Relaxed point defects in ZrS2 (P-3m1)

Each is one defect in a periodic cell, named by the atoms that it adds and removes. Nearby atoms may have rearranged, and its site needn't be the most stable one. Unless it was free, the lattice is the bulk crystal's, which may come from another functional.

One S vacancy (S35Zr18, charge +2), relaxed in r2SCAN+rVV10:
53
Lattice="11.0232 0 0 5.5116 9.5464 0 0 0 11.7226" pbc="T T T"
Zr 5.516 3.158 0.159
Zr 7.374 6.383 0.193
Zr 14.682 6.383 0.167
S 7.466 2.144 1.413
S 3.581 2.152 1.432
S 9.213 5.186 1.421
S 12.846 5.204 1.434
S 11.034 8.495 1.429
S 7.261 8.576 1.416
S 14.781 8.58 1.41
S 5.511 5.299 1.555
S 1.841 1.058 4.408
S 5.513 1.058 4.41
S 9.19 1.059 4.404
S 3.676 4.238 4.419
S 7.351 4.24 4.421
S 11.026 4.235 4.405
S 5.515 7.424 4.417
S 9.185 7.424 4.407
S 12.865 7.422 4.403
Zr 11.026 6.365 5.849
Zr 0.002 0.001 5.858
Zr 1.84 3.177 5.861
Zr 5.513 3.174 5.862
Zr 9.19 3.177 5.86
Zr 7.356 6.366 5.863
Zr 14.697 6.365 5.858
Zr 9.189 9.543 5.863
Zr 12.862 9.543 5.855
S 3.675 2.116 7.313
S 7.354 2.114 7.309
S 11.026 2.119 7.306
S 5.513 5.301 7.307
S 9.196 5.3 7.306
S 12.857 5.301 7.304
S 7.352 8.487 7.312
S 11.029 8.483 7.306
S 14.7 8.486 7.306
S 3.797 4.318 10.247
S 7.218 4.332 10.246
S 5.521 7.259 10.246
S 1.798 1.097 10.29
S 5.507 1.115 10.309
S 9.226 1.088 10.268
S 11.031 4.188 10.299
S 9.15 7.401 10.33
S 12.901 7.391 10.316
Zr 2.045 3.3 11.494
Zr 8.983 3.298 11.465
Zr 5.511 9.313 11.452
Zr 11.027 6.379 11.716
Zr 9.2 9.542 11.7
Zr 12.853 9.542 11.673

One S vacancy (S35Zr18, charge +1, atomic moments summing to 0.6 μB), relaxed in r2SCAN+rVV10:
53
Lattice="11.0232 0 0 5.5116 9.5464 0 0 0 11.7226" pbc="T T T"
Zr 11.027 6.374 0.014
Zr 5.516 3.175 0.133
Zr 14.696 6.375 0.137
Zr 7.361 6.372 0.164
S 3.591 2.138 1.441
S 7.461 2.138 1.42
S 9.204 5.182 1.419
S 12.839 5.217 1.44
S 11.032 8.495 1.449
S 7.253 8.566 1.409
S 14.777 8.578 1.417
S 5.516 5.301 1.566
S 1.842 1.056 4.411
S 5.512 1.062 4.408
S 9.189 1.059 4.411
S 3.675 4.234 4.423
S 7.352 4.237 4.418
S 11.025 4.239 4.418
S 5.516 7.429 4.418
S 9.182 7.427 4.412
S 12.866 7.426 4.408
Zr 0.003 0.002 5.861
Zr 3.683 0.001 5.863
Zr 7.344 0.001 5.856
Zr 1.841 3.173 5.865
Zr 5.517 3.175 5.859
Zr 9.184 3.177 5.863
Zr 3.677 6.364 5.853
Zr 7.352 6.36 5.857
Zr 11.026 6.372 5.855
S 3.681 2.118 7.311
S 7.351 2.114 7.308
S 11.022 2.121 7.305
S 5.513 5.299 7.301
S 9.194 5.303 7.302
S 12.859 5.302 7.299
S 7.356 8.484 7.302
S 11.028 8.488 7.308
S 14.696 8.488 7.299
S 3.798 4.316 10.232
S 7.227 4.324 10.231
S 5.523 7.27 10.228
S 1.801 1.101 10.304
S 5.509 1.099 10.304
S 9.21 1.079 10.254
S 11.039 4.187 10.314
S 9.171 7.414 10.328
S 12.887 7.4 10.308
Zr 5.501 9.316 11.448
Zr 2.063 3.309 11.519
Zr 8.982 3.288 11.468
Zr 9.197 9.543 11.72
Zr 12.856 9.54 11.696

One Zr vacancy (S36Zr17, charge -4), loosely relaxed in r2SCAN+rVV10:
53
Lattice="11.0232 0 0 5.5116 9.5464 0 0 0 11.7226" pbc="T T T"
Zr 3.751 6.481 0
Zr 11.018 6.354 0.096
S 3.693 2.129 1.43
S 7.33 2.138 1.436
S 5.524 5.284 1.445
S 9.163 5.289 1.412
S 12.888 5.287 1.41
S 11.024 8.507 1.41
S 11.031 2.231 1.485
S 7.427 8.442 1.475
S 14.633 8.443 1.472
S 1.841 1.061 4.418
S 5.512 1.08 4.429
S 9.183 1.064 4.42
S 3.688 4.231 4.433
S 7.336 4.231 4.424
S 11.022 4.223 4.405
S 5.514 7.427 4.412
S 9.169 7.435 4.398
S 12.875 7.437 4.395
Zr 3.675 6.362 5.845
Zr 7.35 6.353 5.847
Zr 11.025 6.366 5.797
Zr 0.001 0.001 5.857
Zr 3.678 0.002 5.856
Zr 7.345 0.001 5.855
Zr 5.514 3.179 5.917
Zr 9.18 3.187 5.864
Zr 12.859 3.182 5.867
S 3.662 2.111 7.317
S 7.366 2.108 7.318
S 11.018 2.121 7.3
S 5.509 5.32 7.309
S 9.2 5.312 7.283
S 12.85 5.31 7.281
S 7.354 8.479 7.29
S 11.023 8.468 7.281
S 14.693 8.485 7.292
S 1.907 1.097 10.23
S 9.113 1.103 10.234
S 5.514 7.311 10.219
S 5.514 1.033 10.295
S 3.649 4.257 10.289
S 7.374 4.253 10.297
S 11.024 4.257 10.259
S 9.208 7.409 10.263
S 12.847 7.408 10.28
Zr 5.512 3.188 11.607
Zr 7.49 0.002 11.717
Zr 1.771 3.06 11.704
Zr 9.265 3.058 11.714
Zr 7.281 6.488 11.714
Zr 9.048 9.541 11.711

One Zr vacancy (S36Zr17, charge -2, atomic moments summing to 1.3 μB), loosely relaxed in r2SCAN+rVV10:
53
Lattice="11.0232 0 0 5.5116 9.5464 0 0 0 11.7226" pbc="T T T"
Zr 9.226 3.148 0.084
Zr 12.806 3.154 0.116
Zr 11.038 6.365 0.05
Zr 9.143 9.516 0.058
S 14.728 8.515 1.305
S 5.501 5.308 1.394
S 12.908 5.365 1.448
S 7.353 8.478 1.366
S 3.712 2.127 1.477
S 7.313 2.114 1.451
S 11.026 2.178 1.471
S 9.168 5.343 1.452
S 11.063 8.478 1.462
S 1.836 1.06 4.415
S 5.511 1.061 4.423
S 9.19 1.059 4.411
S 3.675 4.237 4.419
S 7.346 4.238 4.422
S 11.026 4.238 4.41
S 5.513 7.427 4.403
S 9.183 7.426 4.404
S 12.867 7.427 4.4
Zr 3.678 6.365 5.848
Zr 11.024 6.363 5.838
Zr 1.835 3.179 5.856
Zr 5.51 3.181 5.87
Zr 9.191 3.178 5.855
Zr 7.349 6.368 5.85
Zr 5.512 9.544 5.856
Zr 9.184 9.541 5.854
Zr 12.865 9.543 5.852
S 3.667 2.112 7.305
S 7.355 2.116 7.298
S 11.025 2.116 7.302
S 5.513 5.308 7.293
S 9.19 5.305 7.287
S 12.86 5.307 7.287
S 7.348 8.484 7.298
S 11.027 8.481 7.287
S 14.701 8.482 7.295
S 5.519 7.311 10.201
S 12.819 7.418 10.236
S 5.471 1.061 10.258
S 9.168 1.082 10.328
S 3.631 4.177 10.266
S 7.376 4.196 10.268
S 11.031 4.241 10.32
S 9.227 7.429 10.269
S 1.837 1.057 10.363
Zr 3.732 6.414 11.598
Zr 7.312 6.413 11.644
Zr 7.393 0.013 11.676
Zr 5.5 3.178 11.666

One Zr vacancy (S36Zr17, charge -3, atomic moments summing to 0.6 μB), loosely relaxed in r2SCAN+rVV10:
53
Lattice="11.0232 0 0 5.5116 9.5464 0 0 0 11.7226" pbc="T T T"
Zr 1.798 3.108 0.011
Zr 9.265 3.077 0.028
Zr 12.957 9.523 0.015
Zr 11.002 6.353 0.066
S 3.701 2.128 1.439
S 7.338 2.127 1.449
S 5.518 5.291 1.43
S 9.17 5.315 1.423
S 12.87 5.299 1.434
S 7.408 8.461 1.427
S 11.006 8.49 1.434
S 11.04 2.196 1.462
S 14.609 8.431 1.467
S 1.836 1.062 4.415
S 5.512 1.066 4.425
S 9.188 1.06 4.415
S 3.678 4.24 4.42
S 7.345 4.24 4.423
S 11.024 4.235 4.407
S 5.511 7.426 4.413
S 9.179 7.427 4.405
S 12.866 7.428 4.407
Zr 11.024 6.362 5.826
Zr 5.51 3.182 5.883
Zr 9.188 3.181 5.855
Zr 12.859 3.182 5.856
Zr 3.675 6.363 5.851
Zr 7.35 6.365 5.853
Zr 5.512 9.545 5.857
Zr 9.183 9.545 5.853
Zr 12.864 9.544 5.855
S 3.667 2.115 7.301
S 7.358 2.117 7.302
S 11.025 2.119 7.297
S 5.513 5.311 7.299
S 9.191 5.305 7.287
S 12.857 5.305 7.288
S 7.349 8.484 7.296
S 11.023 8.477 7.285
S 14.699 8.482 7.295
S 1.935 1.113 10.244
S 5.499 7.338 10.239
S 5.533 1.049 10.276
S 9.122 1.088 10.275
S 3.667 4.245 10.276
S 7.369 4.229 10.285
S 11.026 4.255 10.274
S 9.207 7.416 10.254
S 12.836 7.411 10.268
Zr 5.536 3.189 11.641
Zr 3.587 0.011 11.701
Zr 14.738 6.444 11.705
Zr 7.278 6.469 11.672

One Zr vacancy (S36Zr17, charge -1, atomic moments summing to 1.9 μB), relaxed in r2SCAN+rVV10:
53
Lattice="11.0232 0 0 5.5116 9.5464 0 0 0 11.7226" pbc="T T T"
Zr 9.206 3.161 0.013
Zr 12.842 3.171 0.045
Zr 11.021 6.354 0.016
Zr 9.173 9.536 0.034
S 14.713 8.495 1.346
S 7.33 2.123 1.436
S 11.032 2.11 1.372
S 5.507 5.293 1.429
S 7.353 8.488 1.366
S 3.701 2.132 1.457
S 9.19 5.315 1.458
S 12.871 5.326 1.462
S 11.044 8.472 1.463
S 1.836 1.06 4.413
S 5.51 1.066 4.424
S 9.188 1.058 4.408
S 3.679 4.237 4.423
S 7.34 4.239 4.425
S 11.025 4.233 4.402
S 5.512 7.425 4.409
S 9.178 7.428 4.402
S 12.869 7.429 4.399
Zr 11.022 6.362 5.836
Zr 1.836 3.179 5.856
Zr 5.511 3.181 5.875
Zr 9.189 3.178 5.851
Zr 3.675 6.365 5.852
Zr 7.348 6.367 5.858
Zr 5.511 9.545 5.856
Zr 9.183 9.543 5.855
Zr 12.863 9.545 5.854
S 3.664 2.112 7.31
S 7.358 2.116 7.304
S 11.023 2.119 7.301
S 5.512 5.312 7.306
S 9.193 5.304 7.287
S 12.855 5.307 7.286
S 7.348 8.486 7.302
S 11.025 8.477 7.286
S 14.698 8.483 7.297
S 5.497 1.071 10.247
S 3.67 4.218 10.247
S 9.183 1.059 10.337
S 7.35 4.228 10.252
S 11.032 4.253 10.279
S 5.509 7.421 10.322
S 9.211 7.42 10.274
S 12.837 7.411 10.251
S 1.835 1.054 10.351
Zr 7.367 0.005 11.677
Zr 5.52 3.19 11.695
Zr 3.698 6.377 11.662
Zr 7.335 6.387 11.699

One interstitial S atom (S37Zr18, charge -2), loosely relaxed in r2SCAN+rVV10:
55
Lattice="11.0232 0 0 5.5116 9.5464 0 0 0 11.7226" pbc="T T T"
Zr 11.025 0.009 0.512
S 3.681 2.133 1.347
S 12.847 5.314 1.349
S 7.345 2.135 1.354
S 11.039 2.479 1.41
S 5.517 5.297 1.362
S 9.189 5.311 1.355
S 7.639 8.339 1.418
S 14.4 8.32 1.427
S 11.022 8.474 1.35
S 10.997 0.024 2.926
S 2.141 1.214 4.424
S 8.886 1.219 4.45
S 5.515 7.083 4.439
S 5.515 1.075 4.509
S 3.697 4.232 4.5
S 7.352 4.242 4.503
S 11.017 4.252 4.495
S 9.194 7.413 4.497
S 12.858 7.419 4.51
Zr 5.514 9.545 5.341
Zr 1.852 3.179 5.942
Zr 5.52 3.182 5.949
Zr 11.023 6.36 5.905
Zr 7.349 0.006 5.984
Zr 9.175 3.18 5.965
Zr 3.687 6.364 5.971
Zr 7.351 6.358 5.969
Zr 9.192 9.543 5.965
S 11.03 1.962 7.168
S 7.214 8.565 7.18
S 14.844 8.563 7.195
S 3.685 2.126 7.42
S 7.345 2.132 7.438
S 5.523 5.294 7.429
S 9.2 5.304 7.389
S 12.857 5.294 7.375
S 11.021 8.476 7.389
S 11.02 4.259 10.142
S 9.189 7.421 10.149
S 5.515 1.071 10.196
S 7.341 4.249 10.193
S 3.684 4.254 10.191
S 12.853 7.419 10.15
S 1.697 0.982 10.378
S 9.326 0.985 10.396
S 5.512 7.59 10.406
Zr 9.196 3.193 11.612
Zr 12.859 3.183 11.594
Zr 7.36 6.369 11.623
Zr 11.023 6.366 11.626
Zr 14.691 6.367 11.623
Zr 9.187 9.543 11.604
Zr 12.863 9.543 11.616
Zr 5.513 3.192 11.671

One interstitial S atom (S37Zr18, charge -1, atomic moments summing to 0.7 μB), loosely relaxed in r2SCAN+rVV10:
55
Lattice="11.0232 0 0 5.5116 9.5464 0 0 0 11.7226" pbc="T T T"
Zr 5.686 3.289 0.012
Zr 0.181 0.105 0.429
S 3.837 2.217 1.369
S 7.523 2.227 1.395
S 11.234 2.52 1.419
S 5.693 5.405 1.404
S 9.35 5.398 1.373
S 13.02 5.399 1.377
S 7.793 8.467 1.42
S 11.194 8.577 1.37
S 14.608 8.443 1.509
S 16.472 9.505 2.885
S 1.908 1.092 4.346
S 8.747 1.099 4.439
S 5.322 7.019 4.445
S 5.347 0.982 4.478
S 3.524 4.149 4.477
S 7.194 4.156 4.486
S 10.845 4.153 4.461
S 9.016 7.322 4.469
S 12.707 7.335 4.491
Zr 16.36 9.446 5.389
Zr 5.342 3.088 5.907
Zr 12.696 3.101 5.903
Zr 10.856 6.269 5.855
Zr 9.029 9.448 5.922
Zr 9.005 3.096 5.96
Zr 7.181 6.255 5.965
Zr 14.532 6.273 5.985
Zr 12.691 9.457 5.971
S 10.871 1.878 7.16
S 7.057 8.477 7.17
S 14.662 8.471 7.212
S 12.677 5.189 7.348
S 3.509 2.031 7.368
S 7.18 2.046 7.404
S 5.362 5.195 7.409
S 9.049 5.223 7.37
S 10.839 8.382 7.352
S 5.701 1.178 10.231
S 7.499 4.331 10.223
S 3.868 4.358 10.233
S 11.177 4.35 10.179
S 9.358 7.504 10.182
S 13.037 7.523 10.207
S 1.883 1.085 10.352
S 9.481 1.08 10.395
S 5.67 7.666 10.406
Zr 3.845 0.1 11.606
Zr 7.514 0.111 11.647
Zr 2.01 3.275 11.595
Zr 9.362 3.29 11.631
Zr 7.533 6.461 11.63
Zr 3.847 6.442 11.668
Zr 11.204 6.465 11.673

One interstitial Zr atom (S36Zr19, charge +4), relaxed in r2SCAN+rVV10:
55
Lattice="11.0232 0 0 5.5116 9.5464 0 0 0 11.7226" pbc="T T T"
Zr 5.51 3.184 0.157
S 11.02 2.022 1.366
S 9.172 5.297 1.424
S 12.871 5.302 1.421
S 7.259 8.535 1.361
S 11.029 8.503 1.413
S 14.78 8.536 1.369
S 3.631 2.094 1.468
S 7.397 2.091 1.463
S 5.513 5.359 1.471
Zr 11.022 0.003 2.928
S 5.512 1.052 4.436
S 3.672 4.247 4.429
S 11.025 4.193 4.391
S 7.365 4.252 4.428
S 9.141 7.458 4.393
S 12.912 7.46 4.387
S 1.759 1.011 4.488
S 9.277 1.013 4.496
S 5.518 7.527 4.487
Zr 11.032 6.373 5.701
Zr 5.522 3.188 5.878
Zr 12.875 3.247 5.901
Zr 9.18 3.253 5.905
Zr 7.409 6.325 5.903
Zr 14.646 6.319 5.902
Zr 9.249 9.528 5.917
Zr 12.79 9.525 5.913
Zr 11.02 0 6.311
S 3.662 2.12 7.3
S 7.371 2.11 7.302
S 5.512 5.329 7.295
S 9.244 5.337 7.299
S 12.812 5.338 7.296
S 11.029 8.426 7.308
S 11.031 2.218 7.396
S 7.434 8.441 7.401
S 14.62 8.438 7.397
S 1.913 1.111 10.177
S 9.109 1.11 10.172
S 5.509 7.332 10.176
S 5.509 1.127 10.275
S 3.729 4.213 10.282
S 7.295 4.215 10.277
S 11.026 4.218 10.283
S 9.164 7.438 10.279
S 12.88 7.43 10.279
Zr 0.005 0.002 11.266
Zr 3.741 0.026 11.666
Zr 7.296 0.025 11.658
Zr 1.895 3.228 11.672
Zr 9.126 3.222 11.672
Zr 3.67 6.304 11.675
Zr 7.353 6.298 11.675
Zr 11.017 6.361 11.699

One interstitial Zr atom (S36Zr19, charge +3, atomic moments summing to 0.6 μB), relaxed in r2SCAN+rVV10:
55
Lattice="11.0232 0 0 5.5116 9.5464 0 0 0 11.7226" pbc="T T T"
Zr 5.508 3.184 0.146
S 11.027 2.067 1.391
S 9.167 5.291 1.421
S 12.873 5.296 1.42
S 7.3 8.522 1.384
S 11.026 8.504 1.413
S 14.746 8.518 1.39
S 3.638 2.101 1.474
S 7.39 2.099 1.47
S 5.517 5.353 1.473
Zr 0.001 0.002 2.928
S 5.516 1.05 4.436
S 11.021 4.199 4.387
S 3.669 4.254 4.435
S 7.37 4.257 4.429
S 9.144 7.451 4.388
S 12.903 7.451 4.382
S 1.795 1.029 4.465
S 9.236 1.028 4.472
S 5.514 7.482 4.461
Zr 11.031 6.371 5.711
Zr 5.522 3.186 5.863
Zr 9.182 3.244 5.907
Zr 12.869 3.235 5.895
Zr 7.402 6.334 5.907
Zr 14.648 6.337 5.91
Zr 9.239 9.525 5.909
Zr 12.805 9.518 5.91
Zr 16.531 9.542 6.195
S 3.667 2.122 7.295
S 7.368 2.107 7.3
S 5.509 5.324 7.296
S 9.242 5.337 7.3
S 12.81 5.334 7.294
S 11.026 8.425 7.304
S 11.025 2.191 7.38
S 7.413 8.448 7.386
S 14.642 8.451 7.396
S 1.893 1.1 10.178
S 9.13 1.102 10.187
S 5.512 7.359 10.194
S 5.513 1.127 10.277
S 3.73 4.217 10.281
S 7.297 4.215 10.276
S 11.027 4.221 10.285
S 9.168 7.441 10.281
S 12.877 7.431 10.284
Zr 0.008 0.006 11.381
Zr 3.729 0.034 11.667
Zr 7.306 0.03 11.667
Zr 1.894 3.213 11.667
Zr 9.131 3.21 11.67
Zr 3.674 6.314 11.682
Zr 7.35 6.307 11.672
Zr 11.02 6.363 11.714

Zr in place of one S atom (S35Zr19, charge +2), relaxed in r2SCAN+rVV10:
54
Lattice="11.0232 0 0 5.5116 9.5464 0 0 0 11.7226" pbc="T T T"
Zr 5.484 3.189 0.09
Zr 14.669 6.406 0.108
Zr 7.321 6.407 0.152
S 3.532 2.125 1.421
S 7.412 2.125 1.43
S 9.189 5.214 1.419
S 12.781 5.222 1.414
S 10.988 8.498 1.414
S 7.227 8.63 1.406
S 14.736 8.616 1.41
S 5.474 5.311 1.533
Zr 11.089 1.983 3.024
S 1.932 1.096 4.315
S 5.544 1.067 4.341
S 9.191 1.095 4.28
S 11.081 4.099 4.275
S 9.233 7.418 4.347
S 12.896 7.402 4.339
S 3.665 4.232 4.411
S 7.423 4.248 4.397
S 5.548 7.414 4.353
Zr 5.549 3.178 5.744
Zr 3.737 6.399 5.848
Zr 7.362 6.4 5.85
Zr 11.062 6.468 5.803
Zr 5.548 9.537 5.786
Zr 9.227 9.529 5.794
Zr 12.904 9.529 5.774
Zr 1.948 3.212 5.997
Zr 9.148 3.215 5.952
S 3.749 2.075 7.283
S 7.376 2.065 7.262
S 11.049 2.081 7.25
S 5.549 5.278 7.262
S 9.271 5.316 7.256
S 12.854 5.328 7.272
S 7.391 8.466 7.272
S 11.077 8.462 7.252
S 14.734 8.474 7.272
S 1.814 1.087 10.195
S 9.134 1.088 10.201
S 10.985 4.235 10.229
S 5.475 1.12 10.283
S 3.728 4.306 10.281
S 7.228 4.295 10.286
S 5.47 7.329 10.282
S 9.103 7.41 10.31
S 12.863 7.414 10.297
Zr 16.502 9.495 11.45
Zr 1.902 3.253 11.5
Zr 9.059 3.254 11.524
Zr 3.66 0.014 11.687
Zr 7.307 0.015 11.696
Zr 10.998 6.391 11.696

Zr in place of one S atom (S35Zr19, charge +6), relaxed in r2SCAN+rVV10:
54
Lattice="11.0232 0 0 5.5116 9.5464 0 0 0 11.7226" pbc="T T T"
Zr 5.507 3.175 0.219
Zr 14.679 6.388 0.223
Zr 7.362 6.39 0.262
S 3.461 2.174 1.394
S 7.558 2.166 1.379
S 9.259 5.105 1.385
S 12.791 5.119 1.391
S 11.024 8.504 1.395
S 7.194 8.684 1.382
S 14.832 8.674 1.374
S 5.503 5.312 1.629
Zr 11.044 2.085 3.191
S 5.508 1.035 4.397
S 1.805 1.084 4.388
S 9.245 1.084 4.362
S 11.042 4.15 4.377
S 9.207 7.432 4.382
S 12.848 7.422 4.38
S 5.515 7.498 4.446
S 3.609 4.183 4.455
S 7.417 4.187 4.451
Zr 5.513 3.192 5.833
Zr 3.696 6.339 5.81
Zr 7.335 6.34 5.802
Zr 11.023 6.429 5.836
Zr 9.26 9.491 5.871
Zr 12.784 9.489 5.858
Zr 1.925 3.219 6.116
Zr 9.109 3.213 6.1
Zr 5.512 9.441 6.107
S 7.326 2.049 7.328
S 3.718 2.053 7.34
S 5.516 5.3 7.267
S 9.223 5.349 7.315
S 12.832 5.36 7.32
S 7.413 8.469 7.328
S 11.035 8.465 7.324
S 14.635 8.473 7.322
S 11.029 2.109 7.363
S 1.824 1.081 10.181
S 9.184 1.078 10.171
S 11.019 4.243 10.186
S 3.874 4.375 10.246
S 5.501 1.174 10.327
S 7.132 4.397 10.26
S 5.522 7.176 10.259
S 9.099 7.389 10.344
S 12.939 7.381 10.33
Zr 2.043 3.316 11.321
Zr 8.969 3.313 11.309
Zr 5.503 9.316 11.294
Zr 3.681 0.005 11.667
Zr 7.33 0.003 11.651
Zr 11.019 6.39 11.676

Zr in place of one S atom (S35Zr19, charge +5, atomic moments summing to 0.5 μB), loosely relaxed in r2SCAN+rVV10:
54
Lattice="11.0232 0 0 5.5116 9.5464 0 0 0 11.7226" pbc="T T T"
Zr 5.513 3.18 0.187
Zr 7.364 6.395 0.225
Zr 14.683 6.396 0.194
S 3.515 2.156 1.425
S 7.516 2.154 1.413
S 9.245 5.155 1.412
S 12.803 5.174 1.424
S 11.025 8.506 1.415
S 7.233 8.648 1.411
S 14.801 8.647 1.411
S 5.508 5.316 1.599
Zr 11.029 2.078 3.077
S 5.509 1.047 4.38
S 1.793 1.083 4.368
S 9.239 1.079 4.356
S 11.035 4.146 4.353
S 3.619 4.189 4.446
S 7.404 4.194 4.448
S 9.194 7.42 4.364
S 12.86 7.412 4.365
S 5.514 7.478 4.443
Zr 5.51 3.19 5.839
Zr 3.693 6.335 5.818
Zr 7.334 6.339 5.812
Zr 11.022 6.416 5.801
Zr 9.252 9.491 5.83
Zr 12.791 9.49 5.826
Zr 1.906 3.207 6.073
Zr 9.124 3.201 6.067
Zr 5.511 9.454 6.073
S 3.7 2.047 7.314
S 7.334 2.045 7.309
S 5.516 5.297 7.279
S 9.231 5.339 7.298
S 12.82 5.346 7.3
S 7.411 8.48 7.309
S 11.029 8.461 7.284
S 14.637 8.481 7.304
S 11.029 2.107 7.36
S 1.833 1.086 10.207
S 9.179 1.077 10.194
S 11.025 4.249 10.213
S 5.506 1.154 10.32
S 3.816 4.343 10.28
S 7.191 4.352 10.28
S 5.511 7.256 10.282
S 9.119 7.4 10.336
S 12.923 7.396 10.324
Zr 1.993 3.289 11.426
Zr 9.028 3.288 11.405
Zr 5.51 9.388 11.395
Zr 3.689 0.009 11.682
Zr 7.335 0.008 11.671
Zr 11.024 6.396 11.694
